Relaxed point defects in Mn3Sn (P63/mmc)

Each is one defect in a periodic cell, named by the atoms that it adds and removes. Nearby atoms may have rearranged, and its site needn't be the most stable one. Unless it was free, the lattice is the bulk crystal's, which may come from another functional.

One Mn vacancy (Mn47Sn16, net moment 3.3 μB), relaxed in r2SCAN:
63
Lattice="5.7223 0 9.2424 0 0 18.4847 -11.4446 -9.9852 -9.2424" pbc="T T T"
Sn -8.566 -8.348 -5.822
Mn -10.04 -9.184 -3.477
Sn -8.576 -8.334 -1.165
Mn -5.714 -8.32 -1.164
Mn -4.229 -5.791 -1.156
Mn -2.858 -3.342 -1.155
Mn -10.018 -9.209 1.155
Mn -7.113 -9.187 1.155
Sn -5.717 -6.679 1.155
Mn -4.266 -4.189 1.155
Sn -8.576 -8.334 3.476
Mn -5.714 -8.32 3.475
Mn -4.229 -5.791 3.466
Mn -1.485 -5.812 3.46
Mn -2.858 -3.342 3.465
Sn 0.001 -3.343 3.467
Mn 1.378 -0.807 3.467
Mn -10.04 -9.184 5.788
Mn -7.125 -9.194 5.821
Sn -5.726 -6.682 5.78
Mn -2.866 -6.615 5.765
Mn -4.259 -4.204 5.776
Mn -1.46 -4.204 5.773
Mn 0.005 -1.609 5.779
Mn -5.714 -8.355 8.128
Sn -8.566 -8.348 8.133
Mn -4.235 -5.795 8.087
Mn -1.491 -5.784 8.092
Mn -2.864 -3.337 8.085
Sn 0.005 -3.333 8.089
Mn 1.373 -0.796 8.079
Mn 4.363 -0.789 8.084
Mn -10.049 -9.225 10.398
Sn -5.735 -6.71 10.398
Mn -2.863 -6.607 10.398
Mn -4.262 -4.209 10.398
Mn -1.462 -4.192 10.398
Sn 2.87 -1.694 10.398
Mn 0 -1.532 10.398
Mn -5.714 -8.355 12.667
Mn -4.235 -5.795 12.708
Mn -1.491 -5.784 12.703
Mn -2.864 -3.337 12.71
Sn 0.005 -3.333 12.706
Mn 1.373 -0.796 12.716
Mn 4.363 -0.789 12.711
Mn -7.125 -9.194 14.975
Sn -5.726 -6.682 15.015
Mn -2.866 -6.615 15.03
Mn -4.259 -4.204 15.02
Mn -1.46 -4.204 15.022
Sn 2.864 -1.689 15.012
Mn 0.005 -1.609 15.016
Mn -1.485 -5.812 17.336
Sn 0.001 -3.343 17.328
Mn 1.378 -0.807 17.328
Mn 4.335 -0.83 17.36
Mn -2.857 -6.59 19.64
Mn -1.457 -4.21 19.64
Sn 2.869 -1.661 19.64
Mn -0.003 -1.631 19.64
Mn 4.335 -0.83 21.92
Sn 2.864 -1.689 24.268

One Sn vacancy (Mn48Sn15, net moment 0.3 μB), relaxed in r2SCAN:
63
Lattice="5.7223 0 9.2424 0 0 18.4847 -11.4446 -9.9852 -9.2424" pbc="T T T"
Sn -8.594 -8.326 -5.779
Mn -10.048 -9.184 -3.457
Mn -2.88 -3.321 -1.156
Sn -8.575 -8.308 -1.141
Mn -5.721 -8.276 -1.106
Mn -4.276 -5.831 -1.124
Mn -10.044 -9.165 1.156
Mn -7.122 -9.135 1.156
Mn -5.676 -6.833 1.156
Mn -4.376 -4.331 1.156
Mn -5.721 -8.276 3.418
Mn -4.276 -5.831 3.435
Sn -8.575 -8.308 3.453
Mn -1.522 -5.772 3.471
Mn -2.88 -3.321 3.468
Sn -0.019 -3.341 3.474
Mn 1.357 -0.795 3.47
Mn -10.048 -9.184 5.769
Mn -7.12 -9.184 5.782
Sn -5.729 -6.67 5.794
Mn -2.864 -6.588 5.787
Mn -4.277 -4.186 5.76
Mn -1.468 -4.198 5.833
Mn -0.004 -1.615 5.79
Sn -8.594 -8.326 8.091
Mn -5.727 -8.325 8.093
Mn -4.211 -5.778 8.085
Mn -2.879 -3.351 8.129
Sn -0.024 -3.362 8.144
Mn 1.364 -0.791 8.094
Mn 4.349 -0.774 8.096
Mn -1.414 -5.818 8.191
Mn -10.039 -9.195 10.398
Mn -7.124 -9.184 10.398
Sn -5.734 -6.661 10.398
Mn -2.781 -6.508 10.398
Mn -4.286 -4.217 10.398
Sn 2.838 -1.69 10.398
Mn -0.014 -1.591 10.398
Mn -1.414 -5.818 12.605
Mn -5.727 -8.325 12.704
Mn -4.211 -5.778 12.712
Mn -2.879 -3.351 12.668
Sn -0.024 -3.362 12.652
Mn 1.364 -0.791 12.703
Mn 4.349 -0.774 12.7
Mn -7.12 -9.184 15.014
Sn -5.729 -6.67 15.002
Mn -2.864 -6.588 15.009
Mn -4.277 -4.186 15.037
Mn -1.468 -4.198 14.963
Sn 2.858 -1.685 15.021
Mn -0.004 -1.615 15.007
Mn -1.522 -5.772 17.325
Sn -0.019 -3.341 17.323
Mn 1.357 -0.795 17.326
Mn 4.336 -0.81 17.341
Mn -2.941 -6.624 19.641
Mn -1.513 -4.206 19.641
Sn 2.861 -1.709 19.641
Mn -0.018 -1.61 19.641
Mn 4.336 -0.81 21.94
Sn 2.858 -1.685 24.261
